Relaxed structures: Fm-3m Ir2P(100) on Fm-3m Rh2P(100)

1 cell of Ir2P(100) on 1 of Rh2P(100), with [01-1] along [011]; the film is strained by −0.6% and −0.6% in the plane and +0.3% along its normal. The learned potential PET-MAD placed the film on the substrate, for up to three pairs of terminations. DFT then relaxed up to 6 Å on each side of the interface, with the rest of the substrate held and the rest of the film rigid, and the same atoms of each slab alone.

The interface (10 Ir, 10 P and 10 Rh atoms), relaxed in r2SCAN+rVV10:
30
Lattice="3.8877 0 0 0 3.8877 0 0 0 40.32" pbc="T T F"
P 1.945 1.945 6.957
Rh 1.946 0.001 8.165
Rh 0.001 1.944 8.165
P 0.001 0 9.551
Rh 0 1.943 10.913
Rh 1.943 3.887 10.913
P 1.944 1.944 12.275
Rh 1.944 0 13.65
Rh 0 1.944 13.65
P 0.002 3.886 15.015
Rh 0.004 1.941 16.376
Rh 1.947 3.884 16.389
P 1.949 1.939 17.731
Rh 0.007 1.934 19.106
Rh 1.952 3.879 19.146
Ir 0.007 3.879 20.994
Ir 1.952 1.936 21.152
P 0.009 1.933 22.487
Ir 0.009 3.876 23.818
Ir 1.953 1.932 23.86
P 1.953 3.876 25.225
Ir 1.954 1.932 26.596
Ir 0.01 3.876 26.596
P 0.01 1.932 27.983
Ir 1.955 1.931 29.353
Ir 0.011 3.875 29.354
P 1.954 3.876 30.744
Ir 1.954 1.931 32.124
Ir 0.01 3.875 32.125
P 0.008 1.93 33.387

The slab of Fm-3m Rh2P(100) alone (5 P and 10 Rh atoms), relaxed in r2SCAN+rVV10:
15
Lattice="3.8877 0 0 0 3.8877 0 0 0 25.6" pbc="T T F"
P 1.945 1.945 6.77
Rh 1.946 0.001 7.978
Rh 0.001 1.944 7.979
P 0.001 0 9.364
Rh 0 1.943 10.726
Rh 1.943 3.887 10.726
P 1.944 1.944 12.089
Rh 1.944 0 13.463
Rh 0 1.944 13.463
P 0.001 0 14.83
Rh 1.945 0.001 16.194
Rh 0.002 1.945 16.194
P 1.947 1.946 17.588
Rh 1.949 0.004 18.869
Rh 0.004 1.95 18.869

The strained slab of Fm-3m Ir2P(100) alone (10 Ir and 5 P atoms), relaxed in r2SCAN+rVV10:
15
Lattice="3.8877 0 0 0 3.8877 0 0 0 25.6" pbc="T T F"
Ir 1.961 1.93 6.667
Ir 0.03 3.873 6.666
P 0.016 1.928 7.965
Ir 1.959 1.928 9.369
Ir 0.014 3.872 9.368
P 1.957 3.872 10.761
Ir 1.956 1.928 12.122
Ir 0.012 3.872 12.122
P 0.012 1.928 13.509
Ir 1.957 1.927 14.879
Ir 0.014 3.871 14.879
P 1.957 3.872 16.27
Ir 1.956 1.927 17.65
Ir 0.012 3.871 17.651
P 0.011 1.926 18.912

The interface (10 Ir, 10 P and 10 Rh atoms), relaxed in r2SCAN+rVV10:
30
Lattice="3.8877 0 0 0 3.8877 0 0 0 40.32" pbc="T T F"
Rh 1.949 0.002 7.207
Rh 0.004 1.946 7.207
P 0.004 0.004 8.441
Rh 1.944 0 9.851
Rh 0 1.944 9.851
P 1.944 1.945 11.201
Rh 1.944 0 12.57
Rh 0 1.944 12.57
P 0 0 13.945
Rh 0.001 1.943 15.311
Rh 1.945 3.887 15.311
P 1.946 1.943 16.678
Rh 0.003 1.942 18.047
Rh 1.947 3.886 18.048
P 0.004 3.886 19.435
Ir 0.005 1.942 20.804
Ir 1.948 3.886 20.804
P 1.949 1.942 22.183
Ir 0.005 1.942 23.573
Ir 1.948 3.886 23.573
P 0.005 3.886 24.948
Ir 0.005 1.942 26.335
Ir 1.948 3.886 26.335
P 1.948 1.942 27.722
Ir 0.006 1.942 29.092
Ir 1.95 3.885 29.093
P 0.005 3.886 30.483
Ir 0.005 1.941 31.863
Ir 1.949 3.885 31.864
P 1.947 1.94 33.126

The slab of Fm-3m Rh2P(100) alone (5 P and 10 Rh atoms), relaxed in r2SCAN+rVV10:
15
Lattice="3.8877 0 0 0 3.8877 0 0 0 25.6" pbc="T T F"
Rh 1.949 0.002 6.77
Rh 0.004 1.946 6.77
P 0.004 0.004 8.005
Rh 1.944 0 9.415
Rh 0 1.944 9.414
P 1.944 1.945 10.764
Rh 1.944 0 12.134
Rh 0 1.944 12.134
P 0 0 13.509
Rh 1.944 0 14.877
Rh 0.001 1.944 14.877
P 1.945 1.945 16.216
Rh 1.946 0.001 17.642
Rh 0.002 1.945 17.642
P 0.002 0.001 18.825

The interface (10 Ir, 10 P and 10 Rh atoms), relaxed in r2SCAN+rVV10:
30
Lattice="3.8877 0 0 0 3.8877 0 0 0 40.32" pbc="T T F"
P 1.945 1.945 7.221
Rh 1.946 0.001 8.429
Rh 0.001 1.944 8.429
P 0.001 0 9.815
Rh 0 1.943 11.177
Rh 1.943 3.887 11.177
P 1.944 1.944 12.539
Rh 1.944 0 13.914
Rh 0 1.944 13.914
P 0 0 15.286
Rh 1.944 0 16.649
Rh 0 1.944 16.649
P 1.944 1.944 18.02
Rh 1.944 0 19.384
Rh 0 1.944 19.384
P 0 0.001 20.769
Ir 1.944 0.001 22.139
Ir 3.887 1.945 22.139
P 1.943 1.945 23.525
Ir 1.942 0.001 24.913
Ir 3.885 1.945 24.913
P 3.885 0.001 26.292
Ir 1.941 0.001 27.679
Ir 3.885 1.945 27.679
P 1.942 1.946 29.052
Ir 1.944 0.001 30.424
Ir 3.887 1.946 30.424
P 0.004 0.004 31.851
Ir 1.951 0.002 33.11
Ir 0.013 1.945 33.111

The strained slab of Fm-3m Ir2P(100) alone (10 Ir and 5 P atoms), relaxed in r2SCAN+rVV10:
15
Lattice="3.8877 0 0 0 3.8877 0 0 0 25.6" pbc="T T F"
P 3.88 3.887 6.706
Ir 1.937 0 7.92
Ir 3.881 1.944 7.92
P 1.937 1.944 9.353
Ir 1.937 0 10.721
Ir 3.881 1.944 10.721
P 3.881 0 12.096
Ir 1.938 0 13.483
Ir 3.881 1.944 13.483
P 1.938 1.945 14.857
Ir 1.94 0.001 16.228
Ir 3.883 1.945 16.228
P 0 0.003 17.655
Ir 1.948 0.002 18.914
Ir 0.009 1.944 18.915
